Relaxed point defects in ZrVN (P4/nmm)

Each is one defect in a periodic cell, named by the atoms that it adds and removes. Nearby atoms may have rearranged, and its site needn't be the most stable one. Unless it was free, the lattice is the bulk crystal's, which may come from another functional.

One interstitial H atom (HN16V16Zr16), relaxed in r2SCAN with the lattice free:
49
Lattice="-6.449 -6.4611 0 -6.4489 6.4611 0 6.4489 0 -7.3639" pbc="T T T"
N -0.808 -4.04 -6.271
N -4.031 -0.812 -6.27
N -0.808 -0.807 -6.27
N 2.418 -0.807 -6.27
N -4.031 2.421 -6.271
N -0.808 2.421 -6.274
N 2.418 2.421 -6.274
N -0.808 5.649 -6.27
Zr -2.419 -2.424 -6.176
Zr 0.805 -2.42 -6.184
Zr -5.644 0.801 -6.184
Zr -2.42 0.805 -6.176
Zr 0.805 0.807 -6.177
Zr 4.03 0.805 -6.176
Zr -2.42 4.037 -6.176
Zr 0.805 4.035 -6.177
V -4.029 -4.04 -4.226
V -0.823 -4.04 -4.234
V -7.26 -0.823 -4.224
V -4.028 -0.823 -4.224
V -0.811 -0.796 -4.224
V 2.421 -0.796 -4.224
V -4.017 2.421 -4.234
V -0.81 2.421 -4.226
H -5.644 2.421 -3.437
V -2.415 -2.43 -3.154
V -8.864 0.81 -3.154
V -2.425 0.81 -3.154
V -2.425 4.031 -3.154
V -5.644 -2.429 -3.15
V -5.644 0.717 -3.141
V 0.805 0.81 -3.15
V -5.644 4.125 -3.141
Zr -7.257 -4.04 -1.198
Zr -4.031 -4.04 -1.198
Zr -10.477 -0.803 -1.196
Zr -7.26 -0.816 -1.196
Zr -4.028 -0.816 -1.196
Zr -0.811 -0.803 -1.196
Zr -7.261 2.421 -1.188
Zr -4.028 2.421 -1.188
N -5.644 -5.652 -1.103
N -8.872 -2.426 -1.106
N -5.644 -2.428 -1.103
N -2.417 -2.426 -1.106
N -8.866 0.806 -1.106
N -5.644 0.803 -1.103
N -2.423 0.806 -1.106
N -5.644 4.038 -1.103
